Relaxed structures: Pnma Sr3GeO(100) on Pm-3m BaSnO3(110)

1 cell of Sr3GeO(100) on 3 of BaSnO3(110), with [001] along [1-11]; the film is strained by +0.3% and +0.2% in the plane and +0.0% along its normal. The learned potential PET-MAD placed the film on the substrate, for up to three pairs of terminations. DFT then relaxed up to 6 Å on each side of the interface, with the rest of the substrate held and the rest of the film rigid, and the same atoms of each slab alone.

The interface (21 Ba, 14 Ge, 77 O, 21 Sn and 42 Sr atoms), relaxed in r2SCAN+rVV10:
175
Lattice="4.1233 5.8312 0 -8.2465 5.8312 0 0 0 60.48" pbc="T T F"
O -6.184 4.471 7.325
O -2.061 4.47 7.325
O 2.063 4.471 7.325
Ba -4.122 5.684 8.333
Ba 0.001 5.684 8.333
Ba -4.122 11.515 8.333
O 0.001 2.621 8.477
O -4.122 8.452 8.477
O 0.001 8.452 8.477
Sn -2.06 2.974 8.574
Sn 2.063 2.974 8.574
Sn -2.06 8.805 8.574
O -6.185 7.136 9.772
O -2.061 7.136 9.772
O 2.062 7.136 9.772
O -2.065 4.23 10.145
O 2.058 4.23 10.145
O -2.065 10.061 10.145
O -0.001 0.017 11.404
Sn -6.185 5.826 11.408
O -4.124 5.848 11.404
Sn -2.062 5.826 11.408
O -0.001 5.848 11.404
Sn 2.061 5.826 11.408
Ba -0.002 2.889 11.455
Ba -4.126 8.72 11.455
Ba -0.003 8.72 11.455
O -2.062 1.458 12.877
O -6.185 4.373 12.877
O -2.062 4.373 12.877
O 2.062 4.373 12.877
O -6.185 7.289 12.877
O -2.062 7.289 12.877
Ba 0 0 14.335
O -4.123 2.916 14.335
Sn -2.062 2.916 14.335
O 0 2.916 14.335
Sn 2.062 2.916 14.335
Ba -4.123 5.831 14.335
Ba 0 5.831 14.335
O -4.123 8.747 14.335
Sn -2.062 8.747 14.335
O -2.062 1.458 15.793
O -6.185 4.373 15.793
O -2.062 4.373 15.793
O 2.062 4.373 15.793
O -6.185 7.289 15.793
O -2.062 7.289 15.793
O 0 0 17.25
Ba -4.123 2.916 17.25
Ba 0 2.916 17.25
Sn -6.185 5.831 17.25
O -4.123 5.831 17.25
Sn -2.062 5.831 17.25
O 0 5.831 17.25
Sn 2.062 5.831 17.25
Ba -4.123 8.747 17.25
O -2.062 1.458 18.708
O -6.185 4.373 18.708
O -2.062 4.373 18.708
O 2.062 4.373 18.708
O -6.185 7.289 18.708
O -2.062 7.289 18.708
Ba 0 0 20.166
O -4.123 2.916 20.166
Sn -2.062 2.916 20.166
O 0 2.916 20.166
Sn 2.062 2.916 20.166
Ba -4.123 5.831 20.166
Ba 0 5.831 20.166
O -4.123 8.747 20.166
Sn -2.062 8.747 20.166
O -2.062 1.458 21.624
O -6.185 4.373 21.624
O -2.062 4.373 21.624
O 2.062 4.373 21.624
O -6.185 7.289 21.624
O -2.062 7.289 21.624
Ba -4.076 8.742 22.999
O 0.029 0.112 23.055
Ba -0.079 2.919 23.138
O 0.005 5.725 23.129
Sn -6.194 5.848 23.075
O -4.151 5.769 23.107
Sn -2.066 5.793 23.094
Sn 2.079 5.833 23.061
Ba -0.006 8.71 23.176
O 2.347 4.343 24.487
O -2.088 7.228 24.513
O 2.012 7.222 24.518
O -2.128 4.33 24.624
O -6.024 7.331 24.61
O -2.243 10.29 24.595
Ba -0.06 0.253 25.931
Ba -4.099 5.826 25.851
Ba 0.014 5.938 25.892
O 0.117 3.016 26.049
Sn 2.098 3.04 25.994
O -4.354 3.096 26.106
Sn -2.247 8.917 26.164
Sn -2.197 3.083 26.39
O 2.194 4.582 27.343
O -1.896 4.917 27.514
O -5.772 7.674 27.588
O -2.52 10.447 27.624
Sr 0.244 3.312 28.598
Sr -4.374 9.431 28.816
Sr -5.398 5.919 29.096
Sr -1.815 5.99 29.622
O -3.582 7.598 30.308
O 0.191 4.907 30.354
Ge -3.508 3.575 31.277
Ge -7.592 6.411 31.332
Sr 1.626 6.429 31.38
Sr -2.435 9.274 31.7
Sr -0.427 3.538 32.174
Sr -4.504 6.507 32.26
O 0.999 5.492 33.748
O -3.149 8.416 33.827
Sr -0.738 7.318 33.946
Sr -5.221 9.897 33.853
Ge -3.106 4.115 33.956
Ge -7.213 7.017 34.05
Sr -0.284 4.198 35.422
Sr -3.925 6.772 35.423
Sr 2.26 6.772 35.764
Sr -2.346 10.028 35.765
Ge -0.984 7.061 37.255
Sr -6.925 7.414 37.327
O -0.972 2.711 37.372
Sr -3.266 3.838 37.417
O -5.098 5.626 37.372
Ge -5.083 10.022 37.486
Sr -0.081 4.479 38.979
Sr -3.723 7.054 38.979
Sr -1.66 1.223 39.322
Sr -6.268 4.481 39.322
Ge -3.023 4.192 40.811
O 1.087 5.626 40.928
O -3.033 8.541 40.929
Sr -5.328 9.669 40.885
Ge -7.171 7.062 41.044
Sr -0.741 7.415 40.974
Sr -0.284 4.198 42.536
Sr -3.925 6.772 42.537
Sr 2.26 6.772 42.878
Sr -2.346 10.028 42.88
Ge -0.984 7.061 44.369
Sr -6.925 7.414 44.441
O -0.972 2.711 44.486
Sr -3.266 3.838 44.532
O -5.098 5.626 44.486
Ge -5.083 10.022 44.6
Sr -0.081 4.479 46.093
Sr -3.723 7.054 46.093
Sr -1.66 1.223 46.436
Sr -6.268 4.481 46.437
Ge -3.046 4.155 47.855
O 1.083 5.641 48.031
Sr -0.745 7.407 48.04
O -3.016 8.541 48.03
Sr -5.295 9.719 48.052
Ge -7.199 7.022 48.159
Sr -0.315 4.109 49.512
Sr -3.998 6.712 49.512
Sr 2.134 6.774 50.136
Sr -2.299 9.91 50.135
Ge -1.037 6.993 51.352
Sr -7.099 7.171 51.511
Ge -5.227 9.815 51.463
O -0.912 2.897 51.572
O -4.941 5.747 51.573
Sr -3.261 3.851 51.761
Sr 0.282 4.6 52.877
Sr -3.738 7.442 52.876

The strained slab of Pnma Sr3GeO(100) alone (14 Ge, 14 O and 42 Sr atoms), relaxed in r2SCAN+rVV10:
70
Lattice="4.1233 5.8312 0 -8.2465 5.8312 0 0 0 38.4" pbc="T T F"
Sr -1.157 3.189 7.239
Sr -5.369 6.167 7.239
Sr 2.368 3.895 8.46
O 0.038 4.887 8.566
Sr -1.989 6.479 8.614
O -4.167 7.859 8.565
Ge -3.877 3.81 8.696
Ge 0.193 0.819 8.771
Sr 1.133 6.817 10.005
Sr -2.711 9.535 10.006
Sr -0.584 3.692 10.602
Sr -5.085 6.874 10.602
Ge -1.907 6.595 11.955
Sr -0.101 0.402 12.096
O -1.948 2.144 12.102
Sr -3.819 3.89 12.089
O -6.089 5.072 12.103
Ge 2.189 3.64 12.213
Sr 0.806 6.57 13.693
Sr -2.835 9.144 13.695
Sr -0.773 3.313 14.036
Sr -5.379 6.568 14.037
Ge -4.017 3.601 15.527
Sr 2.411 3.955 15.599
O 0.119 5.083 15.643
O -4.008 7.998 15.643
Sr -2.176 6.21 15.689
Ge 0.13 0.732 15.757
Sr 1.009 6.851 17.25
Sr -2.632 9.425 17.251
Sr -0.57 3.595 17.594
Sr -5.178 6.852 17.594
Ge -1.932 6.564 19.083
Sr -0.114 0.378 19.156
O -1.946 2.167 19.2
Sr -3.774 3.955 19.245
O -6.066 5.082 19.201
Ge 2.165 3.603 19.316
Sr 0.806 6.57 20.808
Sr -2.835 9.144 20.809
Sr -0.773 3.313 21.15
Sr -5.379 6.568 21.152
Ge -4.017 3.601 22.641
Sr 2.411 3.955 22.713
O 0.119 5.083 22.758
Sr -2.176 6.21 22.803
O -4.008 7.998 22.758
Ge 0.13 0.732 22.872
Sr 1.009 6.851 24.365
Sr -2.632 9.425 24.365
Sr -0.57 3.595 24.708
Sr -5.178 6.852 24.709
Ge -1.955 6.527 26.127
Sr -0.082 0.428 26.323
O -1.95 2.181 26.303
Sr -3.778 3.947 26.312
O -6.049 5.082 26.302
Ge 2.138 3.563 26.431
Sr 0.775 6.48 27.784
Sr -2.908 9.084 27.784
Sr -0.899 3.314 28.408
Sr -5.332 6.451 28.407
Ge -4.07 3.534 29.624
Ge -0.014 0.525 29.735
Sr 2.237 3.712 29.783
O 0.178 5.269 29.844
O -3.851 8.119 29.845
Sr -2.171 6.223 30.032
Sr 1.373 6.971 31.148
Sr -2.648 9.814 31.148

The interface (21 Ba, 14 Ge, 77 O, 21 Sn and 42 Sr atoms), relaxed in r2SCAN+rVV10:
175
Lattice="4.1233 5.8312 0 -8.2465 5.8312 0 0 0 60.48" pbc="T T F"
O -6.184 4.471 7.31
O -2.061 4.47 7.31
O 2.063 4.471 7.31
Ba -4.122 5.684 8.319
Ba 0.001 5.684 8.319
Ba -4.122 11.515 8.319
O 0.001 2.621 8.462
O -4.122 8.452 8.462
O 0.001 8.452 8.462
Sn -2.06 2.974 8.559
Sn 2.063 2.974 8.559
Sn -2.06 8.805 8.559
O -6.185 7.136 9.758
O -2.061 7.136 9.758
O 2.062 7.136 9.758
O -2.065 4.23 10.131
O 2.058 4.23 10.131
O -2.065 10.061 10.131
O -0.001 0.017 11.389
Ba -0.002 2.889 11.44
Sn -6.185 5.826 11.393
O -4.124 5.848 11.389
Sn -2.062 5.826 11.393
O -0.001 5.848 11.389
Sn 2.061 5.826 11.393
Ba -4.126 8.72 11.44
Ba -0.003 8.72 11.44
O -2.062 1.458 12.862
O -6.185 4.373 12.862
O -2.062 4.373 12.862
O 2.062 4.373 12.862
O -6.185 7.289 12.862
O -2.062 7.289 12.862
Ba 0 0 14.32
O -4.123 2.916 14.32
Sn -2.062 2.916 14.32
O 0 2.916 14.32
Sn 2.062 2.916 14.32
Ba -4.123 5.831 14.32
Ba 0 5.831 14.32
O -4.123 8.747 14.32
Sn -2.062 8.747 14.32
O -2.062 1.458 15.778
O -6.185 4.373 15.778
O -2.062 4.373 15.778
O 2.062 4.373 15.778
O -6.185 7.289 15.778
O -2.062 7.289 15.778
O 0 0 17.236
Ba -4.123 2.916 17.236
Ba 0 2.916 17.236
Sn -6.185 5.831 17.236
O -4.123 5.831 17.236
Sn -2.062 5.831 17.236
O 0 5.831 17.236
Sn 2.062 5.831 17.236
Ba -4.123 8.747 17.236
O -2.062 1.458 18.694
O -6.185 4.373 18.694
O -2.062 4.373 18.694
O 2.062 4.373 18.694
O -6.185 7.289 18.694
O -2.062 7.289 18.694
Ba 0 0 20.151
O -4.123 2.916 20.151
Sn -2.062 2.916 20.151
O 0 2.916 20.151
Sn 2.062 2.916 20.151
Ba -4.123 5.831 20.151
Ba 0 5.831 20.151
O -4.123 8.747 20.151
Sn -2.062 8.747 20.151
O -2.062 1.458 21.609
O -6.185 4.373 21.609
O -2.062 4.373 21.609
O 2.062 4.373 21.609
O -6.185 7.289 21.609
O -2.062 7.289 21.609
Sn 2.074 5.829 23.047
Ba -4.089 8.747 22.995
O 0.024 0.082 23.063
Ba -0.053 2.923 23.088
O 0 5.737 23.13
O -4.152 5.803 23.09
Sn -2.081 5.801 23.078
Sn -6.192 5.863 23.064
Ba -0.021 8.732 23.118
O 2.314 4.367 24.51
O -2.067 7.234 24.512
O 2.018 7.237 24.493
O -2.142 4.307 24.567
O -6.281 4.487 24.597
O -6.109 7.37 24.56
Ba -0.066 0.242 25.935
Ba -4.154 5.866 25.921
Ba -0.067 6.01 25.866
Sn 2.078 3.046 26.016
O 0.094 3.062 26.133
Sn -2.313 8.955 26.148
Sn -2.12 3.001 26.231
O -0.305 8.827 26.322
O 2.233 4.577 27.38
O -5.647 7.572 27.441
O -2.068 4.758 27.474
O -6.449 4.563 27.759
Sr 0.018 3.923 28.607
Sr -4.016 3.865 28.789
Sr -4.354 9.265 28.759
Sr -6.34 6.399 29.445
O -4.228 5.765 30.312
O 0.942 2.661 30.382
Ge 0.734 7.558 31.071
Sr -2.494 6.961 31.369
Ge -3.671 9.98 31.599
Sr 1.514 4.522 31.749
Sr -0.378 1.491 32.039
Sr -4.761 4.383 32.235
O 0.751 3.242 33.744
O -3.352 6.116 33.679
Sr -5.171 7.903 33.723
Ge 0.774 7.578 33.8
Sr -1.489 4.423 33.91
Ge -3.325 10.656 34.081
Sr 1.653 4.995 35.336
Sr -1.987 7.569 35.334
Sr 0.075 1.739 35.678
Sr -4.531 4.995 35.676
Ge -1.287 4.706 37.168
Sr -3.593 10.184 37.24
O 2.827 6.141 37.285
Sr 0.995 7.929 37.33
O -1.3 9.056 37.285
Ge -5.435 7.576 37.398
Sr 1.451 4.713 38.892
Sr -2.191 7.288 38.891
Sr -0.127 1.455 39.235
Sr -4.735 4.713 39.235
Ge 0.751 7.575 40.724
O 0.762 3.226 40.842
O -3.359 6.141 40.841
Sr -5.19 7.929 40.798
Sr -1.531 4.352 40.887
Ge -3.347 10.536 40.957
Sr -1.987 7.569 42.449
Sr 1.653 4.995 42.45
Sr 0.075 1.739 42.793
Sr -4.531 4.995 42.791
Ge -1.287 4.706 44.282
O 2.827 6.141 44.399
Sr 0.995 7.929 44.444
O -1.3 9.056 44.399
Sr -3.593 10.184 44.354
Ge -5.435 7.576 44.513
Sr 1.451 4.713 46.006
Sr -2.191 7.288 46.006
Sr -0.127 1.455 46.349
Sr -4.735 4.713 46.349
O 0.749 3.198 47.935
O -3.345 6.141 47.925
Ge 0.686 7.604 47.868
Sr -5.198 7.918 47.921
Sr -1.492 4.371 47.988
Ge -3.365 10.552 48.056
Sr 1.736 4.962 49.461
Sr -4.619 4.822 49.623
Sr -2.146 7.472 49.795
Sr 0.01 1.735 50.04
Ge -1.259 4.666 51.307
Ge -5.307 7.648 51.336
O 2.647 5.859 51.548
Sr 0.896 7.764 51.62
O -1.012 9.412 51.617
Sr -3.413 10.307 51.65
Sr 1.397 4.154 52.798
Sr -3.903 5.354 52.849

The strained slab of Pnma Sr3GeO(100) alone (14 Ge, 14 O and 42 Sr atoms), relaxed in r2SCAN+rVV10:
70
Lattice="4.1233 5.8312 0 -8.2465 5.8312 0 0 0 38.4" pbc="T T F"
Sr 1.001 3.867 7.211
Sr -3.208 6.844 7.21
Sr -6.735 6.139 8.435
O -0.201 2.174 8.538
O -4.405 5.147 8.537
Sr -2.379 3.552 8.584
Ge -0.489 6.224 8.669
Ge -4.56 9.214 8.74
Sr 2.468 6.329 9.977
Sr -1.376 9.047 9.977
Sr 0.719 3.16 10.575
Sr -3.781 6.342 10.573
Ge -2.457 3.44 11.927
O 1.724 4.962 12.074
Sr -0.545 6.144 12.062
O -2.417 7.89 12.073
Sr -4.264 9.632 12.068
Ge -6.553 6.394 12.185
Sr 2.595 6.722 13.666
Sr -1.046 9.296 13.665
Sr 1.016 3.466 14.008
Sr -3.59 6.722 14.007
Ge -0.346 6.433 15.498
O -0.355 2.037 15.615
O -4.482 4.952 15.615
Sr -6.774 6.079 15.57
Sr -2.187 3.825 15.66
Ge -4.493 9.303 15.729
Sr 2.393 6.44 17.222
Sr -1.249 9.015 17.222
Sr 0.815 3.182 17.565
Sr -3.793 6.44 17.565
Ge -2.431 3.471 19.054
Sr -4.249 9.656 19.128
O 1.703 4.953 19.172
Sr -0.589 6.079 19.217
O -2.417 7.868 19.172
Ge -6.529 6.432 19.287
Sr 2.595 6.722 20.78
Sr -1.046 9.296 20.779
Sr 1.016 3.466 21.123
Sr -3.59 6.722 21.121
Ge -0.346 6.433 22.613
O -0.355 2.037 22.729
O -4.482 4.952 22.729
Sr -6.774 6.079 22.685
Sr -2.187 3.825 22.775
Ge -4.493 9.303 22.843
Sr 2.393 6.44 24.337
Sr -1.249 9.015 24.336
Sr 0.815 3.182 24.68
Sr -3.793 6.44 24.68
Ge -2.496 3.5 26.198
O 1.69 4.925 26.265
Sr -0.55 6.098 26.319
O -2.404 7.868 26.255
Sr -4.256 9.645 26.251
Ge -6.546 6.448 26.386
Sr 2.677 6.689 27.791
Sr -3.677 6.55 27.953
Sr -1.204 9.2 28.125
Sr 0.951 3.462 28.371
Ge -0.317 6.394 29.637
Ge -4.365 9.375 29.667
O -0.535 1.755 29.878
O -4.194 5.308 29.947
Sr -2.286 3.659 29.951
Sr -6.594 6.203 29.98
Sr 2.339 5.881 31.129
Sr -2.961 7.081 31.18
